Relaxed structures: Pm-3m LaZn(110) on R-3m Cs2O(0001)

4 cells of LaZn(110) on 5 of Cs2O(0001), with [001] along [10-10]; the film is strained by −1.7% and −3.7% in the plane and +3.1% along its normal. The learned potential PET-MAD placed the film on the substrate, for up to three pairs of terminations. DFT then relaxed up to 6 Å on each side of the interface, with the rest of the substrate held and the rest of the film rigid, and the same atoms of each slab alone.

The interface (30 Cs, 20 La, 15 O and 20 Zn atoms), relaxed in r2SCAN+rVV10:
85
Lattice="0 7.1961 0 -10.3866 -3.598 0 0 0 44.8" pbc="T T F"
Cs -10.381 -3.596 7.174
Cs -8.304 0.002 7.174
Cs -4.149 0.002 7.174
Cs -6.226 3.6 7.174
Cs -2.072 3.6 7.174
O -6.233 -1.184 8.725
O -8.311 2.414 8.725
O -4.156 2.414 8.725
O -0.001 2.414 8.725
O -2.079 6.012 8.725
Cs -8.302 -2.397 10.192
Cs -10.379 1.201 10.192
Cs -6.225 1.201 10.192
Cs -2.07 1.201 10.192
Cs -4.147 4.799 10.192
Cs -6.232 -1.199 13.507
Cs -8.309 2.399 13.507
Cs -4.155 2.399 13.507
Cs 0 2.399 13.507
Cs -2.077 5.997 13.507
O -8.309 -2.399 15.023
O -6.232 1.199 15.023
O -2.077 1.199 15.023
O -4.155 4.797 15.023
O 0 4.797 15.023
Cs -8.309 0 16.54
Cs -4.155 0 16.54
Cs 0 0 16.54
Cs -6.232 3.598 16.54
Cs -2.077 3.598 16.54
Cs -8.329 -2.419 19.848
Cs -2.082 1.181 19.848
Cs -6.229 1.212 19.883
Cs -4.184 4.808 19.882
Cs -0.014 4.822 19.898
O -8.321 -0.035 21.303
O -4.163 0.013 21.343
O -6.25 3.612 21.348
O -2.092 3.564 21.306
O -0.013 0.048 21.363
Cs -6.311 -1.183 22.9
Cs -8.287 2.425 22.921
Cs -4.1 2.414 22.901
Cs -0.01 2.401 22.894
Cs -2.128 6.024 22.92
La -5.22 -1.193 26.786
La -5.216 2.407 26.789
La -0.024 2.407 26.795
La -0.025 6.003 26.78
Zn -7.813 0.601 26.938
Zn -2.619 0.608 26.933
Zn -7.815 4.208 26.933
Zn -2.621 4.2 26.937
Zn -5.231 0.604 29.362
Zn -0.035 0.601 29.361
Zn -5.228 4.204 29.363
Zn -0.036 4.207 29.363
La -7.827 2.402 29.544
La -2.628 6 29.544
La -7.82 -1.199 29.554
La -2.633 2.4 29.553
La -5.221 -1.192 32.153
Zn -7.817 0.607 32.153
Zn -2.624 0.607 32.153
La -5.221 2.406 32.153
La -0.027 2.406 32.153
Zn -7.817 4.205 32.153
Zn -2.624 4.205 32.153
La -0.027 6.004 32.153
La -7.817 -1.198 34.763
La -7.817 2.4 34.763
La -2.624 2.4 34.763
La -2.624 5.998 34.763
Zn -5.217 0.607 34.985
Zn -0.024 0.607 34.985
Zn -5.217 4.205 34.985
Zn -0.024 4.205 34.985
Zn -7.822 0.611 37.355
Zn -2.629 0.611 37.355
Zn -7.822 4.209 37.355
Zn -2.629 4.209 37.355
La -5.223 -1.186 37.573
La -5.223 2.412 37.573
La -0.03 2.412 37.573
La -0.03 6.01 37.573

The strained slab of Pm-3m LaZn(110) alone (20 La and 20 Zn atoms), relaxed in r2SCAN+rVV10:
40
Lattice="0 7.1961 0 -10.3866 -3.598 0 0 0 24" pbc="T T F"
La -5.292 -1.193 6.606
La -5.151 2.404 6.602
La -0.024 2.405 6.63
La -0.032 6.002 6.56
Zn -2.623 0.506 6.897
Zn -7.812 0.717 6.895
Zn -7.811 4.095 6.892
Zn -2.627 4.304 6.895
Zn -0.052 0.543 9.146
Zn -0.053 4.267 9.149
Zn -5.246 0.609 9.158
Zn -5.245 4.202 9.154
La -7.868 -1.188 9.449
La -7.81 2.409 9.486
La -2.616 2.407 9.451
La -2.675 6.008 9.485
La -5.233 -1.193 12.042
Zn -7.83 0.606 12.042
Zn -2.637 0.606 12.042
La -5.233 2.405 12.042
La -0.04 2.405 12.042
Zn -7.83 4.204 12.042
Zn -2.637 4.204 12.042
La -0.04 6.003 12.042
La -7.83 -1.199 14.652
La -7.83 2.399 14.652
La -2.637 2.399 14.652
La -2.637 5.997 14.652
Zn -5.23 0.607 14.873
Zn -0.036 0.607 14.873
Zn -5.23 4.205 14.873
Zn -0.036 4.205 14.873
Zn -7.835 0.61 17.243
Zn -2.642 0.61 17.243
Zn -7.835 4.208 17.243
Zn -2.642 4.208 17.243
La -5.236 -1.187 17.462
La -5.236 2.411 17.462
La -0.043 2.411 17.462
La -0.043 6.009 17.462
